Relaxed structures: Ra2ZrSnO6

In Ra2ZrSnO6, one Ra atom in 8 was replaced by K or Rb. All runs used one cell of 40 atoms, in which the atoms and the lattice relaxed.

Ra2ZrSnO6 (Fm-3m), relaxed in PBEsol:
{"group": "Fm-3m", "cell": {"a": 8.38}, "sites": [["O", "24e", 0, 0, 0.2504], ["Ra", "8c", 0.25, 0.25, 0.25], ["Sn", "4b", 0, 0, 0.5], ["Zr", "4a", 0, 0, 0]]}

K substituting for Ra in Ra2ZrSnO6 (Fm-3m), 1 in 8, spin-polarized, relaxed in r2SCAN:
{"group": "P-43m", "cell": {"a": 8.406}, "sites": [["K", "1a", 0, 0, 0], ["O", "12i", 0.0014, 0.2519, 0.7481], ["O", "12i", 0.2499, 0.2499, 0.5012], ["Ra", "1b", 0.5, 0.5, 0.5], ["Ra", "3c", 0, 0.5, 0.5], ["Ra", "3d", 0, 0, 0.5], ["Sn", "4e", 0.2489, 0.2489, 0.7511], ["Zr", "4e", 0.2471, 0.2471, 0.2471]]}

K substituting for Ra in Ra2ZrSnO6 (Fm-3m), 1 in 8, spin-polarized, relaxed in PBEsol:
{"group": "P-43m", "cell": {"a": 8.369}, "sites": [["K", "1a", 0, 0, 0], ["O", "12i", 0.0008, 0.2525, 0.7475], ["O", "12i", 0.2501, 0.2501, 0.5005], ["Ra", "1b", 0.5, 0.5, 0.5], ["Ra", "3c", 0, 0.5, 0.5], ["Ra", "3d", 0, 0, 0.5], ["Sn", "4e", 0.249, 0.249, 0.751], ["Zr", "4e", 0.2476, 0.2476, 0.2476]]}

Rb substituting for Ra in Ra2ZrSnO6 (Fm-3m), 1 in 8, spin-polarized, relaxed in r2SCAN:
{"group": "P-43m", "cell": {"a": 8.414}, "sites": [["O", "12i", 0.0013, 0.2532, 0.7468], ["O", "12i", 0.2502, 0.2502, 0.5011], ["Ra", "1b", 0.5, 0.5, 0.5], ["Ra", "3c", 0, 0.5, 0.5], ["Ra", "3d", 0, 0, 0.5], ["Rb", "1a", 0, 0, 0], ["Sn", "4e", 0.2492, 0.2492, 0.7508], ["Zr", "4e", 0.2477, 0.2477, 0.2477]]}

Rb substituting for Ra in Ra2ZrSnO6 (Fm-3m), 1 in 8, spin-polarized, relaxed in PBEsol:
{"group": "P-43m", "cell": {"a": 8.376}, "sites": [["O", "12i", 0.0006, 0.2535, 0.7465], ["O", "12i", 0.2505, 0.2505, 0.5004], ["Ra", "1b", 0.5, 0.5, 0.5], ["Ra", "3c", 0, 0.5, 0.5], ["Ra", "3d", 0, 0, 0.5], ["Rb", "1a", 0, 0, 0], ["Sn", "4e", 0.2492, 0.2492, 0.7508], ["Zr", "4e", 0.2481, 0.2481, 0.2481]]}
